Relaxed structures from a DFT study of Fe on Ga's site at the threading edge (a-type) dislocation in GaN (P63mc)

They can include metastable forms and reference structures, such as a clean host or a free molecule. Learned potentials proposed many of the starting structures, and made any amorphous part.

The defect in the dipole's cell (FeGa339N340, charge +1, net moment 4 μB), relaxed in r2SCAN:
680
Lattice="27.1054 0 -0.0001 1.511 27.6512 -0.0001 0 0 10.3674" pbc="T T T"
Ga 26.246 1.752 -0.001
Ga 2.555 1.931 -0.001
Ga 5.995 2.108 -0.001
Ga 4.13 4.712 0.01
Ga 7.857 4.729 0.01
Ga 17.973 9.808 0
Ga 21.074 9.774 0
Ga 14.91 9.944 -0.001
Ga 24.166 9.851 0.001
Ga 27.196 10.044 0.003
Ga 11.895 10.13 0.002
Ga 3.004 10.39 0.002
Ga 8.978 10.432 0.002
Ga 5.99 10.625 0.001
Ga 19.518 12.546 0.001
Ga 22.579 12.566 0.001
Ga 25.589 12.764 0
Ga 13.501 12.895 -0.001
Ga 1.442 13.062 0
Ga 10.53 13.129 0
Ga 4.447 13.285 0.003
Ga 7.519 13.306 0.003
Ga 21.036 15.261 0
Ga 24.021 15.462 0.001
Ga 15.077 15.661 -0.001
Ga 26.979 15.769 0.001
Ga 12.082 15.865 0
Ga 2.892 15.982 0.003
Ga 9.05 16.023 0.003
Ga 5.969 16.066 0.003
Ga 19.65 18.106 0
Ga 22.427 18.098 0.005
Ga 16.722 18.412 0
Ga 25.33 18.478 0.005
Ga 13.7 18.605 0
Ga 1.269 18.688 0.003
Ga 4.376 18.801 0.002
Ga 7.507 18.821 0.001
Ga 10.625 18.751 0.001
Ga 23.224 21.134 0.002
Ga 21.033 23.703 0.001
Ga 17.533 23.887 0.002
Ga 24.544 23.916 0.003
Ga 27.946 24.102 -0.001
Ga 15.943 26.658 0
Ga 26.139 26.665 0
Ga 2.441 26.841 -0.001
N 5.207 7.795 1.937
N 6.785 7.806 1.938
N 17.976 9.816 1.945
N 21.078 9.779 1.944
N 24.173 9.858 1.944
N 14.903 9.954 1.946
N 11.873 10.143 1.946
N 27.215 10.052 1.945
N 3.037 10.377 1.928
N 8.941 10.419 1.928
N 5.988 10.653 1.914
N 19.526 12.561 1.936
N 22.573 12.582 1.936
N 16.502 12.705 1.94
N 25.583 12.774 1.939
N 13.507 12.914 1.944
N 1.436 13.068 1.938
N 10.532 13.136 1.939
N 4.438 13.297 1.934
N 7.526 13.318 1.934
N 21.036 15.294 1.92
N 18.047 15.43 1.931
N 24.023 15.471 1.932
N 15.082 15.682 1.942
N 26.973 15.783 1.941
N 12.087 15.88 1.942
N 2.885 15.993 1.941
N 9.058 16.034 1.941
N 5.969 16.072 1.941
N 19.573 18.111 1.91
N 22.487 18.125 1.914
N 16.69 18.438 1.939
N 25.364 18.497 1.94
N 13.684 18.621 1.942
N 1.284 18.697 1.943
N 4.382 18.804 1.945
N 7.51 18.823 1.946
N 10.623 18.759 1.945
N 18.584 21.154 1.919
N 23.466 21.174 1.931
N 15.491 21.298 1.946
N 26.579 21.342 1.948
N 19.521 1.532 1.963
N 16.192 1.588 1.964
N 22.858 1.576 1.964
N 12.818 1.746 1.964
N 26.251 1.726 1.964
N 2.561 1.909 1.966
N 9.421 1.924 1.966
N 5.995 2.086 1.975
N 17.881 4.279 1.959
N 21.165 4.265 1.959
N 24.474 4.336 1.96
N 14.585 4.371 1.961
N 0.733 4.495 1.966
N 11.24 4.534 1.966
N 4.17 4.705 1.978
N 7.816 4.724 1.979
N 19.524 7.009 1.952
N 22.736 7.03 1.953
N 16.32 7.074 1.953
N 25.961 7.144 1.954
N 13.115 7.211 1.955
N 2.102 7.359 1.952
N 9.883 7.411 1.953
N 12.315 21.448 1.95
N 2.678 21.485 1.951
N 9.114 21.538 1.951
N 5.898 21.552 1.952
N 21.033 23.641 1.978
N 17.514 23.884 1.966
N 24.557 23.9 1.967
N 14.138 24.061 1.958
N 27.955 24.081 1.959
N 4.198 24.224 1.959
N 10.809 24.211 1.958
N 7.507 24.269 1.959
N 19.351 26.461 1.968
N 22.716 26.463 1.969
N 15.941 26.637 1.964
N 26.141 26.637 1.964
N 2.443 26.814 1.962
N 12.555 26.814 1.962
N 5.831 26.967 1.965
N 9.18 26.967 1.965
Ga 19.915 19.942 2.481
Ga 22.143 19.952 2.499
Ga 17.851 0.671 2.59
Ga 21.192 0.672 2.59
Ga 14.474 0.824 2.591
Ga 24.583 0.822 2.592
Ga 0.885 0.996 2.593
Ga 11.088 0.998 2.593
Ga 4.306 1.165 2.592
Ga 7.682 1.166 2.592
Ga 16.219 3.436 2.591
Ga 19.52 3.379 2.591
Ga 22.829 3.421 2.591
Ga 12.886 3.583 2.593
Ga 26.181 3.561 2.594
Ga 2.476 3.74 2.601
Ga 9.505 3.758 2.601
Ga 5.995 3.955 2.607
Ga 17.908 6.122 2.591
Ga 21.134 6.106 2.591
Ga 14.687 6.214 2.591
Ga 24.372 6.175 2.592
Ga 0.523 6.327 2.594
Ga 11.454 6.372 2.594
Ga 3.796 6.509 2.607
Ga 8.197 6.531 2.607
Ga 19.519 8.848 2.593
Ga 16.402 8.916 2.594
Ga 22.649 8.868 2.594
Ga 25.755 8.98 2.596
Ga 13.325 9.056 2.596
Ga 1.697 9.187 2.603
Ga 10.295 9.247 2.602
Ga 4.606 9.573 2.61
Ga 7.384 9.59 2.61
Ga 17.979 11.649 2.593
Ga 21.056 11.608 2.592
Ga 24.13 11.691 2.594
Ga 14.946 11.799 2.593
Ga 27.15 11.898 2.594
Ga 11.948 11.999 2.594
Ga 3.004 12.207 2.597
Ga 8.976 12.251 2.597
Ga 5.988 12.422 2.601
Ga 19.511 14.378 2.59
Ga 22.573 14.399 2.591
Ga 16.5 14.539 2.59
Ga 25.581 14.607 2.591
Ga 13.525 14.765 2.591
Ga 1.436 14.903 2.593
Ga 10.531 14.974 2.593
Ga 4.445 15.108 2.596
Ga 7.508 15.129 2.596
Ga 21.034 17.091 2.578
Ga 18.056 17.25 2.585
Ga 24.014 17.289 2.59
Ga 15.129 17.531 2.589
Ga 26.937 17.621 2.593
Ga 12.116 17.72 2.59
Ga 2.86 17.818 2.594
Ga 5.952 17.897 2.593
Ga 9.053 17.861 2.592
Ga 16.983 20.26 2.583
Ga 25.082 20.313 2.588
Ga 13.859 20.453 2.583
Ga 28.221 20.521 2.587
Ga 4.306 20.632 2.588
Ga 10.692 20.59 2.587
Ga 7.504 20.653 2.589
Ga 19.16 22.91 2.583
Ga 22.904 22.931 2.59
Ga 15.765 23.117 2.581
Ga 26.315 23.157 2.585
Ga 2.56 23.312 2.587
Ga 12.436 23.278 2.585
Ga 5.864 23.385 2.588
Ga 9.145 23.372 2.587
Ga 21.032 25.544 2.586
Ga 17.601 25.717 2.588
Ga 24.471 25.731 2.59
Ga 14.209 25.893 2.589
Ga 27.883 25.911 2.59
Ga 10.839 26.049 2.589
Ga 4.166 26.06 2.59
Ga 7.506 26.108 2.589
N 17.911 6.127 4.545
N 21.129 6.114 4.545
N 14.707 6.216 4.544
N 24.352 6.181 4.544
N 0.453 6.323 4.543
N 11.528 6.363 4.544
N 3.57 6.491 4.53
N 8.429 6.511 4.53
N 19.516 8.842 4.537
N 16.402 8.905 4.537
N 22.645 8.862 4.537
N 13.338 9.04 4.537
N 25.744 8.968 4.536
N 1.667 9.165 4.537
N 10.328 9.22 4.538
N 4.541 9.537 4.513
N 7.451 9.555 4.513
N 17.968 11.631 4.532
N 21.057 11.594 4.531
N 24.141 11.673 4.532
N 14.937 11.781 4.534
N 27.16 11.879 4.535
N 11.939 11.975 4.537
N 3.006 12.192 4.528
N 8.977 12.234 4.528
N 5.989 12.375 4.519
N 19.499 14.349 4.522
N 22.588 14.37 4.522
N 16.493 14.526 4.529
N 25.591 14.595 4.53
N 13.515 14.743 4.535
N 1.445 14.888 4.532
N 10.521 14.957 4.533
N 4.453 15.085 4.53
N 7.5 15.106 4.53
N 21.036 17.015 4.495
N 18.084 17.245 4.515
N 23.991 17.287 4.518
N 15.146 17.514 4.534
N 26.921 17.61 4.535
N 12.119 17.707 4.537
N 2.856 17.807 4.536
N 9.048 17.849 4.537
N 5.948 17.887 4.537
N 20.247 19.859 4.548
N 21.814 19.87 4.546
N 17.131 20.249 4.543
N 24.934 20.304 4.545
N 13.903 20.449 4.544
N 28.177 20.521 4.545
N 4.292 20.635 4.544
N 10.703 20.59 4.544
N 7.502 20.656 4.544
N 5.862 23.401 4.549
N 9.145 23.387 4.549
N 17.846 0.697 4.557
N 21.196 0.699 4.557
N 14.471 0.851 4.555
N 24.585 0.853 4.555
N 0.888 1.03 4.557
N 11.085 1.028 4.557
N 4.313 1.204 4.562
N 7.676 1.203 4.562
N 19.519 3.397 4.552
N 22.83 3.443 4.552
N 16.217 3.454 4.552
N 12.887 3.602 4.553
N 26.179 3.584 4.554
N 2.473 3.765 4.564
N 9.51 3.779 4.564
N 5.996 4.024 4.58
N 19.208 22.94 4.56
N 22.86 22.958 4.562
N 15.783 23.129 4.552
N 26.297 23.171 4.554
N 2.554 23.331 4.551
N 12.44 23.293 4.55
N 21.033 25.58 4.564
N 17.604 25.741 4.556
N 24.468 25.756 4.557
N 14.208 25.919 4.554
N 27.882 25.94 4.555
N 4.169 26.091 4.555
N 7.505 26.133 4.554
N 10.834 26.077 4.555
Ga 4.881 7.718 5.1
Ga 7.114 7.734 5.101
Ga 16.19 1.611 5.182
Ga 19.521 1.553 5.181
Ga 22.859 1.602 5.182
Ga 12.822 1.765 5.183
Ga 26.246 1.751 5.183
Ga 2.554 1.928 5.184
Ga 9.428 1.939 5.184
Ga 5.995 2.11 5.183
Ga 17.882 4.292 5.181
Ga 21.161 4.28 5.181
Ga 14.594 4.383 5.18
Ga 24.464 4.352 5.18
Ga 0.708 4.504 5.179
Ga 11.265 4.539 5.178
Ga 4.122 4.723 5.189
Ga 7.866 4.74 5.189
Ga 19.522 7.013 5.181
Ga 22.719 7.035 5.181
Ga 16.334 7.075 5.18
Ga 25.909 7.145 5.18
Ga 13.168 7.209 5.179
Ga 1.944 7.35 5.186
Ga 10.044 7.399 5.186
Ga 17.974 9.808 5.183
Ga 21.073 9.774 5.184
Ga 14.912 9.945 5.183
Ga 24.164 9.851 5.185
Ga 27.191 10.046 5.186
Ga 11.898 10.132 5.185
Ga 3.007 10.381 5.184
Ga 8.975 10.422 5.184
Ga 5.99 10.586 5.174
Ga 19.518 12.545 5.184
Ga 22.578 12.566 5.185
Ga 16.497 12.695 5.182
Ga 25.586 12.766 5.184
Ga 13.503 12.898 5.183
Ga 1.441 13.062 5.184
Ga 10.53 13.129 5.184
Ga 4.449 13.275 5.186
Ga 7.517 13.296 5.186
Ga 21.037 15.259 5.184
Ga 18.053 15.424 5.182
Ga 24.018 15.467 5.184
Ga 15.08 15.665 5.182
Ga 26.978 15.77 5.184
Ga 12.083 15.866 5.184
Ga 2.892 15.98 5.186
Ga 9.049 16.021 5.186
Ga 5.969 16.063 5.186
Ga 19.646 18.098 5.182
Ga 22.414 18.112 5.181
Ga 16.733 18.416 5.184
Ga 25.325 18.479 5.189
Ga 13.703 18.606 5.185
Ga 1.268 18.687 5.187
Ga 10.626 18.75 5.185
Ga 4.376 18.8 5.186
Ga 7.507 18.82 5.185
Ga 18.848 21.114 5.178
Ga 23.208 21.135 5.184
Ga 15.575 21.287 5.178
Ga 26.497 21.335 5.181
Ga 12.341 21.447 5.181
Ga 2.652 21.49 5.182
Ga 9.118 21.543 5.182
Ga 5.891 21.559 5.182
Ga 21.032 23.699 5.185
Ga 17.527 23.896 5.183
Ga 24.543 23.915 5.187
Ga 14.146 24.075 5.181
Ga 27.946 24.1 5.182
Ga 4.195 24.242 5.182
Ga 10.81 24.225 5.181
Ga 7.507 24.282 5.181
Ga 19.346 26.491 5.181
Ga 22.719 26.494 5.181
Ga 15.943 26.659 5.183
Ga 26.138 26.664 5.184
Ga 2.441 26.839 5.183
Ga 12.556 26.835 5.183
Ga 5.834 26.988 5.182
Ga 9.177 26.986 5.182
N 19.521 1.532 7.147
N 16.192 1.588 7.148
N 22.858 1.576 7.148
N 12.818 1.746 7.148
N 26.251 1.726 7.148
N 17.881 4.279 7.143
N 21.165 4.265 7.142
N 24.474 4.335 7.144
N 14.585 4.371 7.145
N 0.733 4.494 7.148
N 11.24 4.533 7.149
N 19.524 7.009 7.136
N 22.736 7.03 7.137
N 16.32 7.074 7.137
N 25.96 7.143 7.139
N 13.115 7.211 7.14
N 2.103 7.357 7.145
N 9.882 7.409 7.146
N 17.976 9.816 7.129
N 21.078 9.779 7.128
N 24.173 9.858 7.129
N 14.903 9.954 7.13
N 11.873 10.143 7.131
N 27.215 10.052 7.129
N 3.037 10.377 7.115
N 8.941 10.42 7.115
N 5.988 10.656 7.092
N 19.526 12.561 7.12
N 22.573 12.582 7.12
N 16.502 12.705 7.124
N 25.583 12.774 7.123
N 13.507 12.914 7.128
N 1.436 13.068 7.123
N 10.533 13.137 7.123
N 4.437 13.298 7.117
N 7.527 13.319 7.117
N 21.036 15.295 7.105
N 18.047 15.431 7.115
N 24.022 15.471 7.115
N 15.082 15.682 7.125
N 26.973 15.783 7.125
N 12.087 15.88 7.126
N 2.885 15.993 7.124
N 9.058 16.035 7.125
N 5.969 16.073 7.125
N 19.572 18.117 7.1
N 22.486 18.124 7.094
N 16.69 18.436 7.119
N 25.363 18.497 7.124
N 13.684 18.621 7.127
N 1.284 18.697 7.127
N 4.382 18.804 7.129
N 7.51 18.824 7.129
N 10.623 18.759 7.128
N 18.584 21.158 7.113
N 23.461 21.173 7.115
N 15.488 21.3 7.127
N 26.578 21.343 7.131
N 12.314 21.448 7.133
N 2.677 21.485 7.134
N 9.113 21.539 7.135
N 5.898 21.552 7.135
N 17.511 23.886 7.148
N 14.137 24.062 7.142
N 27.955 24.082 7.143
N 4.198 24.224 7.142
N 10.808 24.211 7.142
N 7.507 24.269 7.142
N 15.94 26.637 7.148
N 26.141 26.637 7.148
N 2.443 26.814 7.146
N 12.554 26.814 7.146
N 5.831 26.967 7.149
N 9.18 26.967 7.149
N 2.561 1.91 7.152
N 9.421 1.925 7.152
N 5.995 2.086 7.16
N 4.17 4.708 7.161
N 7.816 4.727 7.161
N 5.213 7.797 7.151
N 6.779 7.808 7.152
N 21.035 23.64 7.161
N 24.557 23.899 7.151
N 19.351 26.46 7.153
N 22.716 26.462 7.152
Ga 19.917 19.948 7.671
Ga 22.149 19.941 7.687
Ga 17.851 0.671 7.774
Ga 21.192 0.672 7.774
Ga 14.474 0.824 7.775
Ga 24.583 0.822 7.776
Ga 0.886 0.997 7.777
Ga 11.088 0.999 7.776
Ga 4.307 1.165 7.775
Ga 7.682 1.167 7.775
Ga 16.219 3.436 7.774
Ga 19.52 3.379 7.775
Ga 22.829 3.421 7.775
Ga 12.884 3.584 7.775
Ga 26.182 3.561 7.776
Ga 2.48 3.745 7.78
Ga 9.502 3.763 7.78
Ga 5.995 3.957 7.782
Ga 17.908 6.122 7.775
Ga 21.134 6.106 7.775
Ga 14.686 6.214 7.774
Ga 24.373 6.175 7.775
Ga 0.527 6.326 7.772
Ga 11.451 6.371 7.771
Ga 3.823 6.525 7.773
Ga 8.17 6.547 7.773
Ga 19.519 8.848 7.777
Ga 16.402 8.916 7.777
Ga 22.649 8.868 7.777
Ga 25.756 8.98 7.779
Ga 13.325 9.056 7.778
Ga 1.698 9.185 7.781
Ga 10.293 9.245 7.781
Ga 4.61 9.558 7.764
Ga 7.379 9.575 7.763
Ga 17.979 11.649 7.776
Ga 21.056 11.608 7.776
Ga 24.13 11.691 7.777
Ga 14.946 11.799 7.776
Ga 27.15 11.897 7.777
Ga 11.947 11.998 7.776
Ga 3.006 12.206 7.776
Ga 8.975 12.249 7.776
Ga 5.988 12.421 7.776
Ga 19.511 14.378 7.774
Ga 22.572 14.399 7.775
Ga 16.499 14.54 7.774
Ga 25.581 14.607 7.774
Ga 13.525 14.765 7.774
Ga 1.436 14.903 7.776
Ga 10.531 14.974 7.776
Ga 4.445 15.108 7.778
Ga 7.508 15.129 7.778
Ga 21.033 17.091 7.761
Ga 18.055 17.25 7.77
Ga 24.014 17.288 7.771
Ga 15.128 17.53 7.773
Ga 26.936 17.621 7.776
Ga 12.115 17.72 7.774
Ga 2.86 17.819 7.777
Ga 5.952 17.897 7.776
Ga 9.053 17.861 7.776
Ga 16.973 20.258 7.768
Ga 25.082 20.314 7.771
Ga 13.857 20.454 7.769
Ga 28.221 20.521 7.77
Ga 4.306 20.632 7.772
Ga 10.692 20.59 7.771
Ga 7.504 20.654 7.772
Ga 19.161 22.921 7.775
Ga 22.905 22.931 7.775
Ga 15.763 23.118 7.766
Ga 26.316 23.157 7.769
Ga 2.56 23.312 7.77
Ga 12.435 23.278 7.769
Ga 5.864 23.385 7.771
Ga 9.145 23.372 7.771
Ga 21.033 25.544 7.772
Ga 17.6 25.717 7.774
Ga 24.471 25.73 7.774
Ga 14.208 25.894 7.773
Ga 27.883 25.911 7.774
Ga 10.839 26.049 7.773
Ga 4.166 26.061 7.773
Ga 7.506 26.109 7.773
N 17.846 0.697 9.741
N 21.198 0.702 9.741
N 14.471 0.851 9.739
N 24.586 0.854 9.739
N 0.889 1.033 9.741
N 11.083 1.03 9.741
N 4.313 1.205 9.746
N 7.675 1.205 9.746
N 19.519 3.397 9.736
N 22.831 3.444 9.736
N 16.216 3.454 9.736
N 12.885 3.603 9.737
N 26.181 3.586 9.737
N 2.479 3.774 9.746
N 9.504 3.787 9.746
N 17.91 6.127 9.728
N 21.13 6.114 9.728
N 14.702 6.216 9.728
N 24.356 6.182 9.728
N 0.465 6.321 9.724
N 11.516 6.361 9.725
N 3.629 6.5 9.718
N 8.367 6.52 9.719
N 19.516 8.842 9.721
N 16.4 8.905 9.721
N 22.647 8.862 9.721
N 13.333 9.039 9.721
N 25.749 8.967 9.72
N 1.679 9.164 9.72
N 10.317 9.22 9.721
N 4.563 9.556 9.69
N 7.431 9.574 9.69
N 17.968 11.631 9.715
N 21.057 11.594 9.715
N 24.143 11.672 9.716
N 14.936 11.78 9.718
N 27.164 11.877 9.718
N 11.936 11.972 9.72
N 3.011 12.192 9.709
N 8.972 12.235 9.71
N 5.989 12.392 9.697
N 19.499 14.35 9.705
N 22.588 14.371 9.706
N 16.494 14.527 9.713
N 25.595 14.591 9.713
N 13.512 14.74 9.719
N 1.448 14.887 9.716
N 10.52 14.956 9.717
N 4.452 15.09 9.713
N 7.5 15.111 9.713
N 21.037 17.02 9.678
N 18.087 17.252 9.7
N 24 17.28 9.7
N 15.139 17.506 9.718
N 26.925 17.608 9.719
N 12.116 17.706 9.721
N 2.856 17.809 9.72
N 5.948 17.889 9.72
N 9.048 17.851 9.72
N 21.846 19.854 9.73
N 17.097 20.229 9.72
N 24.943 20.303 9.727
N 13.894 20.449 9.728
N 28.179 20.522 9.729
N 4.293 20.636 9.728
N 10.7 20.59 9.727
N 7.501 20.657 9.727
N 19.226 22.963 9.739
N 22.863 22.956 9.747
N 15.783 23.126 9.736
N 26.298 23.172 9.738
N 2.554 23.332 9.734
N 12.439 23.294 9.734
N 5.862 23.402 9.733
N 9.145 23.387 9.733
N 21.039 25.586 9.748
N 17.603 25.738 9.742
N 24.469 25.757 9.741
N 14.207 25.919 9.738
N 27.884 25.942 9.738
N 4.17 26.092 9.739
N 7.505 26.135 9.738
N 10.834 26.078 9.739
N 5.995 4.027 9.761
N 20.319 19.89 9.765
Fe 18.851 21.095 10.331
Ga 16.19 1.611 10.365
Ga 19.521 1.553 10.365
Ga 22.859 1.603 10.366
Ga 12.822 1.765 10.366
Ga 9.427 1.942 10.366
Ga 17.882 4.292 10.364
Ga 21.162 4.28 10.365
Ga 14.593 4.383 10.364
Ga 24.464 4.352 10.364
Ga 0.71 4.501 10.365
Ga 11.264 4.536 10.364
Ga 19.522 7.014 10.365
Ga 22.721 7.035 10.364
Ga 16.332 7.075 10.364
Ga 25.913 7.145 10.364
Ga 13.164 7.208 10.362
Ga 1.944 7.348 10.366
Ga 10.045 7.398 10.366
Ga 4.797 7.803 10.357
Ga 7.197 7.822 10.358
Ga 16.497 12.695 10.366
Ga 18.053 15.427 10.366
Ga 15.571 21.281 10.362
Ga 26.501 21.335 10.366
Ga 12.337 21.448 10.365
Ga 2.653 21.491 10.366
Ga 9.117 21.543 10.366
Ga 5.891 21.56 10.366
Ga 14.147 24.074 10.364
Ga 4.196 24.242 10.365
Ga 10.81 24.226 10.365
Ga 7.506 24.283 10.365
Ga 19.347 26.489 10.364
Ga 22.721 26.497 10.365
Ga 12.556 26.835 10.366
Ga 5.834 26.989 10.366
Ga 9.177 26.987 10.365
